Relaxed structures: amorphous Si50Al23Ti22Zr5 oxide

A learned potential made each cell by melting and quenching, and DFT then relaxed it at 0 K.

A cell of the glass, with its volume free (Al8O66Si17Ti8Zr2), relaxed in r2SCAN+rVV10:
101
Lattice="10.9526 0 0 0 10.9526 0 0 0 10.9526" pbc="T T T"
O 7.857 5.993 0.194
O 3.864 10.302 0.238
Al 7.549 3.969 0.342
Ti 7.056 7.596 0.722
O 10.1 1.01 1.051
O 10.217 5.97 1.165
O 8.74 8.162 1.171
O 2.419 0.949 1.302
O 6.291 0.933 1.339
O 2.8 7.072 1.383
O 6.303 4.103 1.519
O 8.886 3.328 1.748
O 1.365 3.427 1.752
Si 3.384 10.629 1.776
O 3.934 2.982 1.932
Si 9.941 7.438 2.041
O 0.425 8.138 1.984
Si 9.356 1.819 2.23
Si 2.484 2.364 2.195
Ti 10.685 4.116 2.225
O 6.285 7.658 2.337
Si 1.983 7.962 2.399
O 2.493 9.495 2.419
Si 5.261 3.633 2.588
O 4.457 0.061 2.909
O 8.306 0.887 2.988
Ti 6.17 0.699 3.12
O 10.534 2.327 3.233
O 9.51 7.21 3.534
O 5.885 2.486 3.613
O 4.75 4.807 3.585
O 7.069 9.832 3.564
O 2.363 1.793 3.733
O 10.713 4.731 3.789
Si 6.404 8.364 3.84
O 2.206 7.445 3.952
O 4.85 8.587 4.352
Al 8.309 10.88 4.519
O 7.276 7.639 4.961
O 6.846 0.769 5.085
O 8.381 3.391 5.056
Ti 3.528 7.706 5.149
Al 9.029 7.689 5.127
O 1.065 10.398 5.142
Zr 10.29 3.113 5.199
Si 4.513 4.705 5.183
O 9.391 9.513 5.243
Ti 2.284 0.823 5.26
O 9.711 0.917 5.254
O 3.103 4.009 5.594
O 4.389 6.271 5.617
Ti 6.877 2.589 5.652
Si 10.539 10.589 5.818
O 5.686 3.948 5.941
O 3.778 0.081 6.17
O 0.434 4.527 6.203
O 1.257 1.822 6.315
O 9.814 7.021 6.511
Ti 1.966 4.547 6.918
O 3.262 8.582 6.936
O 10.005 2.73 7.323
O 2.178 6.312 7.319
Si 4.111 9.979 7.337
O 7.226 2.234 7.37
O 10.687 10.798 7.422
O 8.6 5.067 7.812
O 5.542 9.366 7.844
Si 9.119 6.602 7.903
Ti 0.357 1.81 8.14
Si 2.364 7.676 8.138
O 5.643 6.412 8.205
O 8.059 7.782 8.217
O 1.05 8.543 8.242
O 1.65 3.353 8.473
Al 6.396 7.919 8.458
Zr 8.365 3.246 8.611
O 4.11 4.342 8.676
Al 0.447 9.993 8.847
O 3.62 10.464 8.806
O 1.399 0.53 9.239
Si 5.393 5.24 9.273
O 9.895 1.502 9.43
O 10 6.598 9.37
O 3.156 7.58 9.515
Si 2.889 3.708 9.588
O 6.68 4.301 9.584
O 5.803 0.484 9.753
Al 5.056 9.891 9.83
Al 2.925 0.643 10.129
O 3.336 2.301 10.172
O 6.15 8.521 10.242
O 10.471 9.943 10.269
O 9.307 4.201 10.374
O 7.613 2.335 10.523
O 2.369 4.912 10.505
Si 9.663 0.323 10.602
Si 9.446 5.775 10.627
O 4.975 5.929 10.704
O 8.118 10.803 10.716
Si 6.904 0.925 10.794
Al 3.281 6.38 10.838

A cell of the glass, with its volume free (Al8O66Si18Ti7Zr2), relaxed in r2SCAN+rVV10:
101
Lattice="11.0129 0 0 0 11.0129 0 0 0 11.0129" pbc="T T T"
O 1.229 10.115 0.072
O 1.642 4.51 0.164
Si 8.789 8.161 0.237
Ti 0.915 6.146 0.341
O 8.666 6.52 0.39
O 5.603 0.375 0.504
Si 2.062 3.04 0.685
O 3.658 2.878 0.845
O 2.204 7.287 0.77
O 10.204 8.567 0.921
O 7.517 8.794 1.035
Si 4.997 3.684 1.069
Si 6.061 8.039 1.215
O 4.694 8.86 1.405
O 7.348 4.899 1.5
O 6.113 2.603 1.65
Ti 7.984 2.689 1.626
Ti 0.309 9.957 1.571
Al 9.099 5.613 1.938
O 10.93 5.748 1.939
Al 3.179 8.208 1.893
O 1.426 2.829 2.149
O 4.88 4.872 2.174
O 0.311 0.561 2.335
Ti 5.671 0.566 2.369
O 8.347 1.126 2.476
O 9.221 3.796 2.586
O 6.198 7.133 2.588
O 1.719 9.289 2.6
Si 6.257 5.541 2.705
O 4.078 0.409 2.985
O 6.781 10.195 2.999
O 9.556 9.741 3.079
Si 1.005 1.719 3.267
O 8.862 6.726 3.286
Si 8.265 10.712 3.32
O 3.128 7.601 3.551
Al 0.466 5.728 3.676
Al 9.69 8.147 3.803
O 6.947 5.088 4.044
O 0.392 7.541 3.985
Si 1.849 8.414 4.043
O 5.98 1.522 4.139
O 2.001 5.161 4.092
O 10.828 2.359 4.157
O 3.929 3.326 4.164
Si 9.673 3.455 4.195
O 2.143 1.28 4.304
Ti 3.996 1.59 4.592
O 10.215 4.924 4.635
O 8.298 0.057 4.938
Si 3.153 4.507 4.984
O 8.442 2.928 5.054
Al 7.336 1.591 5.26
O 8.868 8.267 5.335
Zr 7.994 6.241 5.377
O 1.873 9.213 5.411
O 4.249 5.576 5.523
O 6.349 7.149 6.016
Al 8.771 9.821 6.221
O 2.504 3.737 6.252
O 4.32 1.555 6.429
O 6.703 4.789 6.462
Si 5.446 5.904 6.566
O 10.32 10.344 6.805
O 6.867 1.357 6.882
O 10.96 7.628 7.148
O 9.044 5.492 7.153
Zr 0.914 9.361 7.165
O 7.655 9.616 7.484
Si 5.473 1.71 7.588
O 0.951 5.103 7.749
Si 1.956 3.829 7.753
Ti 7.773 4.145 7.879
O 1.009 2.545 8.075
O 4.959 5.873 8.09
Ti 10.604 6.176 8.074
O 5.789 3.21 8.219
O 8.744 2.671 8.371
O 1.597 0.083 8.705
O 5.064 0.841 8.887
O 3.113 3.888 8.856
O 1.862 8.65 8.852
Al 4.743 4.407 9.001
Si 7.626 9.786 9.053
Si 0.92 1.482 9.26
O 7.628 5.015 9.361
O 8.029 0.289 9.542
Si 8.901 1.628 9.582
O 10.427 1.146 9.694
O 8.667 8.691 9.721
O 6.135 9.583 9.651
Si 2.157 9.915 9.768
O 10.894 6.42 9.881
Si 5.137 10.783 10.104
O 3.648 10.167 10.219
O 1.659 1.916 10.621
O 5.457 4.393 10.675
Al 6.987 5.64 10.833
O 8.529 2.463 10.978
O 5.964 6.996 11.008

A cell of the glass, with its volume free (Al8O64Si17Ti8Zr), relaxed in r2SCAN+rVV10:
98
Lattice="11.2826 0 0 0 11.2826 0 0 0 11.2826" pbc="T T T"
Si 11.236 1.915 0.123
Ti 3.099 5.134 0.205
O 7.319 7.073 0.226
O 4.527 6.303 0.283
O 10.916 7.48 0.502
Si 11.232 5.907 0.575
O 9.782 1.524 0.723
O 5.644 1.516 0.801
O 1.535 5.669 0.81
O 7.721 2.999 1.088
O 3.144 0.612 1.261
O 0.906 2.531 1.281
O 3.613 3.74 1.276
Ti 5.597 3.275 1.439
Ti 3.044 9.936 1.436
O 1.315 9.859 1.544
O 10.476 4.888 1.552
Si 4.668 0.812 1.85
Si 8.776 2.056 1.886
O 4.924 10.621 2.423
Zr 2.348 2.415 2.586
O 7.908 0.982 2.693
O 6.098 4.269 2.81
O 4.446 2.055 2.881
O 9.736 2.837 2.968
Si 10.659 4.153 2.975
O 3.298 8.8 3.035
Al 0.521 10.373 3.054
O 10.176 10.765 3.187
O 1.599 0.584 3.431
O 0.953 3.919 3.486
O 1.566 6.66 3.497
Al 8.685 11.199 3.771
Si 2.126 8.068 4.031
Al 4.509 9.807 3.952
O 10.143 5.223 4.055
O 1.015 9.195 4.228
O 8.1 6.997 4.292
Si 6.19 4.505 4.43
O 5.925 8.987 4.412
Al 1.483 5.297 4.573
O 5.532 5.995 4.661
Si 2.338 0.574 4.935
O 7.749 4.504 4.887
Si 8.845 5.703 4.886
O 2.735 2.17 4.977
O 3.618 10.904 4.951
O 3.139 4.903 5.092
O 5.415 3.375 5.231
Ti 6.683 7.681 5.281
O 3.024 7.753 5.347
O 7.971 10.965 5.283
Al 4.044 6.381 5.705
Al 3.782 3.368 5.758
O 1.151 0.222 5.931
O 0.697 5.518 6.081
O 9.369 6.012 6.383
O 5.353 7.24 6.631
O 7.714 8.448 6.576
O 10.247 10.062 6.681
Ti 8.416 10.075 6.769
Si 0.46 10.536 7.021
Si 10.79 5.752 7.113
O 1.414 9.258 7.342
O 3.82 3.618 7.487
O 3.142 6.173 7.522
O 10.584 4.435 8.043
O 11.241 7.044 8.024
Ti 1.891 7.647 8.026
O 7.565 10.735 8.224
O 0.408 0.225 8.329
Al 5.13 7.387 8.304
Si 3.701 4.884 8.428
O 3.882 8.562 8.671
O 5.092 5.664 8.939
O 6.439 7.642 9.405
O 5.221 10.75 9.515
Si 10.188 4.159 9.575
O 2.546 10.665 9.569
Si 6.845 11.037 9.646
O 1.642 7.522 9.718
O 9.075 7.997 9.692
Si 3.908 9.823 9.729
Si 0.947 10.883 9.711
O 8.624 3.893 9.796
O 2.859 4.599 9.779
O 7.211 1.27 10.028
Ti 10.902 7.837 9.954
O 0.044 9.564 9.975
O 11.073 2.956 10.189
O 10.73 5.527 10.338
Si 7.642 8.245 10.367
Al 7.47 2.882 10.598
Ti 6.047 6.002 10.701
O 7.362 9.819 10.673
O 0.698 0.607 10.913
O 6.068 4.096 10.975
O 3.858 9.252 11.261

A cell of the glass, with its volume free (Al8O66Si17Ti8Zr2), relaxed in r2SCAN+rVV10:
101
Lattice="11.1433 0 0 0 11.1433 0 0 0 11.1433" pbc="T T T"
O 10.432 10.491 0.078
Si 6.3 10.038 0.157
O 10.926 7.892 0.306
O 6.319 8.46 0.408
Si 0.399 9.373 0.407
O 4.283 6.769 0.789
O 4.1 1.784 1.037
O 2.278 5.171 1.029
Si 3.877 5.205 0.987
O 6.708 5.971 0.997
Si 9.975 6.785 0.987
O 9.65 2.971 1.083
Si 5.742 7.274 1.291
O 10.895 5.567 1.529
O 6.062 10.768 1.633
O 1.001 9.522 1.9
Al 4.549 0.574 2.155
Si 1.135 5.097 2.164
O 9.113 7.301 2.247
O 8.429 0.924 2.405
Si 8.92 2.456 2.38
O 4.556 4.682 2.371
O 7.549 3.355 2.622
O 1.106 3.571 2.654
O 5.652 7.844 2.829
O 3.4 10.749 2.98
Al 7.065 0.209 3.102
O 0.774 0.986 3.136
Ti 6.215 4.419 3.071
O 5.615 1.225 3.44
O 1.544 6.07 3.436
Zr 1.602 10.403 3.521
Si 0.375 2.476 3.583
O 9.923 2.705 3.645
Al 8.548 6.629 3.703
O 6.904 5.879 3.813
Ti 5.923 7.608 4.621
O 5.583 3.775 4.737
O 9.574 5.659 4.692
O 7.85 7.902 4.749
O 7.382 10.608 4.67
Al 5.196 2.064 4.901
O 4.175 6.696 4.922
Ti 2.339 6.576 4.956
O 1.753 8.553 4.976
O 0.953 2.706 5.083
O 3.521 1.974 5.26
O 2.963 4.581 5.34
O 5.405 9.16 5.51
Si 2.398 3.057 5.687
O 0.553 10.698 5.657
O 10.386 8.44 5.886
O 6.496 1.605 6.026
O 8.089 3.908 6.048
O 9.133 1.385 6.1
Si 0.664 9.103 6.109
Zr 4.882 5.059 6.216
Si 9.248 5.098 6.172
Ti 6.641 10.204 6.224
Al 8.817 7.926 6.252
Si 7.925 2.361 6.479
O 6.101 6.593 6.506
O 1.697 6.531 6.7
Ti 10.53 0.548 6.944
O 10.548 4.421 6.862
O 8.721 6.372 7.048
O 7.619 8.86 7.185
O 2.157 3.098 7.277
O 4.877 3.302 7.581
O 1.013 9.14 7.688
O 0.096 1.772 7.944
O 5.626 11.104 7.855
O 3.799 5.476 7.951
Al 6.636 7.438 8.027
O 7.602 2.361 8.084
Ti 0.274 3.629 8.225
Si 2.318 6.195 8.164
O 9.724 10.649 8.153
Ti 5.891 1.902 8.289
Al 3.243 3.746 8.496
O 5.385 8.542 8.495
O 3.255 10.05 8.5
Si 4.829 9.978 8.828
O 1.678 4.894 8.911
Si 2.042 9.071 8.933
O 2.462 7.504 9.066
O 6.887 6.435 9.406
O 10.392 3.839 9.585
O 3.141 2.495 9.697
Ti 9.248 11.008 9.95
O 5.652 2.02 10.039
O 9.007 1.535 10.064
O 1.508 9.532 10.367
O 5.003 10.412 10.393
O 7.662 4.11 10.511
O 7.619 10.363 10.481
Al 9.128 3.187 10.601
Si 7.538 5.688 10.668
Si 4.293 2.572 10.811
O 9.014 6.303 10.94
O 4.455 4.214 10.978

A cell of the glass, with its volume free (Al8O66Si18Ti8Zr), relaxed in r2SCAN+rVV10:
101
Lattice="10.8358 0 0 0 10.8358 0 0 0 10.8358" pbc="T T T"
O 1.776 3.211 0.04
O 4.167 0.746 0.105
Al 4.673 2.343 0.1
O 8.838 4.065 0.265
O 6.616 9.057 0.316
O 6.441 2.159 0.472
O 9.192 9.253 0.515
Al 0.735 1.709 0.584
O 5.406 6.832 0.971
O 2.231 9.635 1.013
Al 8.699 5.616 1.054
O 8.367 0.878 1.243
O 10.13 6.491 1.349
O 0.043 0.175 1.61
O 4.039 3.168 1.598
O 1.68 5.368 1.622
Si 5.895 8.272 1.597
Si 9.373 10.434 1.624
Al 2.2 3.741 1.745
Si 6.917 1.434 1.871
O 1.07 2.429 2.237
Si 0.571 6.278 2.27
O 4.676 8.998 2.309
O 7.8 5.283 2.464
O 6.052 0.33 2.584
Ti 1.7 10.094 2.583
O 1.22 7.731 2.728
O 7.088 8.058 2.67
O 3 0.513 2.827
O 7.272 2.666 2.821
O 8.924 9.912 3.075
Si 4.354 3.403 3.208
Si 7.11 4.195 3.366
O 5.508 4.498 3.442
Ti 4.495 10.468 3.384
O 2.843 3.945 3.497
O 0.155 5.653 3.812
Si 8.105 8.675 3.761
Al 0.611 2.001 3.932
O 9.858 2.645 4.017
O 2.726 9.176 3.985
O 9.165 7.526 4.087
O 4.697 2.114 4.152
Si 2.025 7.751 4.203
O 0.707 0.278 4.34
O 2.905 6.445 4.547
O 7.742 4.047 4.856
Si 10.305 6.737 4.874
O 7.346 9.154 5.082
O 4.982 10.236 5.146
Si 8.838 2.873 5.204
Ti 2.383 4.803 5.225
O 0.723 7.737 5.21
O 1.392 2.84 5.402
O 8.162 1.474 5.673
Al 0.602 10.372 5.931
Ti 4.565 2.344 6.006
O 3.814 3.971 5.954
Si 6.063 9.413 6.043
O 9.628 6.09 6.178
O 9.994 9.449 6.405
O 9.543 3.438 6.582
O 1.433 5.343 6.65
O 5.606 7.973 6.616
O 2.037 9.613 6.562
O 3.193 1.424 6.698
Si 1.716 2.104 6.845
O 0.576 0.972 7.162
O 5.97 2.606 7.158
Si 9.337 4.9 7.253
O 6.466 10.389 7.275
Zr 7.689 1.046 7.517
O 5.263 5.428 7.51
Si 4.911 7.019 7.728
O 3.329 7.239 7.665
O 7.833 5.034 7.807
Ti 2.194 8.689 8.048
Ti 9.931 8.928 8.082
O 1.722 2.989 8.187
Si 0.99 5.802 8.162
O 0.627 7.388 8.218
Ti 6.314 4.196 8.27
O 9.217 0.145 8.465
O 10.395 5.057 8.464
O 0.501 9.694 8.868
Al 0.076 0.614 8.985
O 7.671 2.571 8.96
O 8.368 8.452 8.98
O 2.097 5.265 9.234
O 5.595 7.288 9.203
O 3.255 9.513 9.165
Si 2.462 3.689 9.461
O 4.04 3.314 9.576
O 1.501 0.765 10.113
O 6.177 4.819 10.061
O 10.157 1.806 10.275
Si 6.112 6.374 10.423
Si 8.015 8.483 10.538
Al 2.9 10.56 10.482
Ti 8.441 2.477 10.57
O 7.766 6.799 10.81
